Relaxed structures: La3Fe2N3P2

Films of La3Fe2N3P2 with (100) faces were cut to different thicknesses. Each has the bulk's composition, and bare surfaces. Indices refer to the conventional cell of the ordered crystal (I4/mmm). The in-plane lattice was held at the bulk's, and all atoms relaxed.

La3Fe2N3P2 (I4/mmm), relaxed in PBEsol:
{"group": "I4/mmm", "cell": {"a": 3.763, "c": 21.115}, "sites": [["Fe", "4d", 0, 0.5, 0.25], ["La", "2a", 0, 0, 0], ["La", "4e", 0, 0, 0.3759], ["N", "2b", 0, 0, 0.5], ["N", "4e", 0, 0, 0.1164], ["P", "4e", 0, 0, 0.1977]]}

La3Fe2N3P2 (I4/mmm), relaxed in r2SCAN+rVV10:
{"group": "I4/mmm", "cell": {"a": 3.781, "c": 21.215}, "sites": [["Fe", "4d", 0, 0.5, 0.25], ["La", "2a", 0, 0, 0], ["La", "4e", 0, 0, 0.3756], ["N", "2b", 0, 0, 0.5], ["N", "4e", 0, 0, 0.117], ["P", "4e", 0, 0, 0.1981]]}

The (100) surface of La3Fe2N3P2 (I4/mmm), 3.8 Å film, spin-polarized, relaxed in r2SCAN:
20
Lattice="21.259 0 0 0 3.7927 0 0 0 14.8813" pbc="T T F"
La 10.63 1.896 5.731
P 6.526 1.896 6.26
N 8.265 1.896 6.278
N 12.994 1.896 6.278
P 14.733 1.896 6.26
Fe 5.355 0 6.667
Fe 15.904 0 6.667
N 10.63 0 7.086
La 2.357 1.896 7.146
La 18.902 1.896 7.146
La 8.272 0 7.735
La 12.987 0 7.735
N 0 1.896 7.795
Fe 5.274 1.896 8.214
Fe 15.985 1.896 8.214
N 2.365 0 8.603
P 4.103 0 8.621
P 17.156 0 8.621
N 18.894 0 8.603
La 0 0 9.15

The (100) surface of La3Fe2N3P2 (I4/mmm), 3.8 Å film, spin-polarized, relaxed in PBEsol:
20
Lattice="21.1149 0 0 0 3.7625 0 0 0 14.8813" pbc="T T F"
La 10.557 1.881 5.889
P 6.451 1.881 6.288
P 14.664 1.881 6.288
N 8.194 1.881 6.436
N 12.921 1.881 6.436
Fe 5.421 0 6.766
Fe 15.694 0 6.766
La 2.405 1.881 7.042
La 18.71 1.881 7.042
N 10.557 0 7.225
N 0 1.881 7.656
La 8.153 0 7.839
La 12.962 0 7.839
Fe 5.136 1.881 8.116
Fe 15.978 1.881 8.116
N 2.363 0 8.445
N 18.752 0 8.445
P 4.106 0 8.593
P 17.009 0 8.593
La 0 0 8.992

The (100) surface of La3Fe2N3P2 (I4/mmm), 5.6 Å film, spin-polarized, relaxed in r2SCAN (doubtful: the cells may differ in a second way, such as a distortion that only some of them made, so their differences needn't come from the stated change):
30
Lattice="21.259 0 0 0 3.7927 0 0 0 16.7626" pbc="T T F"
P 6.61 1.896 6.436
P 14.649 1.896 6.436
La 2.337 1.896 6.492
La 18.922 1.896 6.492
N 8.272 1.896 6.635
La 10.63 1.896 6.617
N 12.987 1.896 6.635
Fe 5.387 0 6.686
Fe 15.872 0 6.686
N 0 1.896 6.675
La 0 0 8.381
N 2.331 0 8.381
P 4.006 0 8.381
La 7.999 0 8.381
N 10.63 0 8.381
La 13.26 0 8.381
P 17.253 0 8.381
N 18.928 0 8.381
Fe 5.25 1.896 8.381
Fe 16.009 1.896 8.381
Fe 5.387 0 10.077
Fe 15.872 0 10.077
N 0 1.896 10.088
N 8.272 1.896 10.127
La 10.63 1.896 10.146
N 12.987 1.896 10.127
La 2.337 1.896 10.271
P 6.61 1.896 10.326
P 14.649 1.896 10.326
La 18.922 1.896 10.271

The (100) surface of La3Fe2N3P2 (I4/mmm), 5.6 Å film, spin-polarized, relaxed in PBEsol (doubtful: the cells may differ in a second way, such as a distortion that only some of them made, so their differences needn't come from the stated change):
30
Lattice="21.1149 0 0 0 3.7625 0 0 0 16.7626" pbc="T T F"
La 2.346 1.881 6.528
P 6.523 1.881 6.475
P 14.592 1.881 6.475
La 18.769 1.881 6.528
La 10.557 1.881 6.649
Fe 5.357 0 6.701
Fe 15.758 0 6.701
N 0 1.881 6.713
N 8.197 1.881 6.663
N 12.918 1.881 6.663
La 0 0 8.381
N 2.349 0 8.381
P 4.043 0 8.381
La 7.914 0 8.381
N 10.557 0 8.381
La 13.201 0 8.381
P 17.072 0 8.381
N 18.766 0 8.381
Fe 5.183 1.881 8.381
Fe 15.932 1.881 8.381
N 0 1.881 10.049
Fe 5.357 0 10.062
Fe 15.758 0 10.062
N 8.197 1.881 10.1
La 10.557 1.881 10.114
N 12.918 1.881 10.1
La 2.346 1.881 10.235
La 18.769 1.881 10.235
P 6.523 1.881 10.287
P 14.592 1.881 10.287

The (100) surface of La3Fe2N3P2 (I4/mmm), 7.5 Å film, relaxed in r2SCAN:
40
Lattice="21.259 0 0 0 3.7927 0 0 0 18.6439" pbc="T T F"
La 10.63 1.896 6.35
P 6.441 1.896 6.386
P 14.818 1.896 6.386
Fe 5.339 0 6.587
Fe 15.92 0 6.587
N 8.146 1.896 6.57
N 13.113 1.896 6.57
La 2.412 1.896 6.736
La 18.847 1.896 6.736
N 0 1.896 7.164
N 10.63 0 7.82
La 7.929 0 8.123
La 13.33 0 8.123
N 2.454 0 8.388
P 4.208 0 8.4
P 17.051 0 8.4
N 18.805 0 8.388
Fe 5.275 1.896 8.361
Fe 15.984 1.896 8.361
La 0 0 8.674
La 10.63 1.896 9.97
P 6.422 1.896 10.244
P 14.837 1.896 10.244
Fe 5.355 0 10.283
Fe 15.904 0 10.283
N 8.176 1.896 10.255
N 13.083 1.896 10.255
La 2.701 1.896 10.521
La 18.558 1.896 10.521
N 0 1.896 10.824
N 10.63 0 11.48
La 8.217 0 11.908
La 13.042 0 11.908
N 2.483 0 12.074
N 18.776 0 12.074
Fe 5.29 1.896 12.056
Fe 15.969 1.896 12.056
La 0 0 12.294
P 4.188 0 12.258
P 17.071 0 12.258

The (100) surface of La3Fe2N3P2 (I4/mmm), 7.5 Å film, relaxed in PBEsol:
40
Lattice="21.1149 0 0 0 3.7625 0 0 0 18.6439" pbc="T T F"
P 6.398 1.881 6.402
La 10.557 1.881 6.379
P 14.717 1.881 6.402
Fe 5.301 0 6.594
Fe 15.814 0 6.594
N 8.1 1.881 6.589
N 13.015 1.881 6.589
La 2.39 1.881 6.76
La 18.725 1.881 6.76
N 0 1.881 7.186
N 10.557 0 7.842
La 7.873 0 8.151
La 13.242 0 8.151
N 2.426 0 8.398
P 4.173 0 8.409
P 16.942 0 8.409
N 18.689 0 8.398
Fe 5.241 1.881 8.365
Fe 15.874 1.881 8.365
La 0 0 8.696
La 10.557 1.881 9.948
P 6.384 1.881 10.235
N 8.132 1.881 10.246
N 12.983 1.881 10.246
P 14.731 1.881 10.235
Fe 5.316 0 10.279
Fe 15.799 0 10.279
La 2.684 1.881 10.493
La 18.431 1.881 10.493
N 0 1.881 10.801
N 10.557 0 11.458
La 8.167 0 11.883
La 12.948 0 11.883
Fe 5.257 1.881 12.05
Fe 15.858 1.881 12.05
N 2.458 0 12.055
N 18.657 0 12.055
P 4.159 0 12.242
P 16.956 0 12.242
La 0 0 12.265

The (100) surface of La3Fe2N3P2 (I4/mmm), 7.5 Å film, relaxed in r2SCAN+rVV10:
40
Lattice="21.2119 0 0 0 3.7816 0 0 0 18.6439" pbc="T T F"
P 6.428 1.891 6.39
La 10.606 1.891 6.353
P 14.784 1.891 6.39
Fe 5.323 0 6.59
Fe 15.888 0 6.59
N 8.131 1.891 6.573
N 13.081 1.891 6.573
La 2.398 1.891 6.734
La 18.813 1.891 6.734
N 0 1.891 7.172
N 10.606 0 7.833
La 7.91 0 8.137
La 13.301 0 8.137
N 2.446 0 8.397
P 4.197 0 8.402
P 17.015 0 8.402
N 18.766 0 8.397
Fe 5.264 1.891 8.362
Fe 15.947 1.891 8.362
La 0 0 8.689
La 10.606 1.891 9.954
P 6.409 1.891 10.241
N 8.16 1.891 10.247
N 13.052 1.891 10.247
P 14.803 1.891 10.241
Fe 5.342 0 10.282
Fe 15.87 0 10.282
La 2.696 1.891 10.506
La 18.516 1.891 10.506
N 0 1.891 10.811
N 10.606 0 11.472
La 8.207 0 11.909
La 13.004 0 11.909
N 2.475 0 12.071
N 18.736 0 12.071
Fe 5.282 1.891 12.054
Fe 15.929 1.891 12.054
La 0 0 12.291
P 4.178 0 12.254
P 17.034 0 12.254
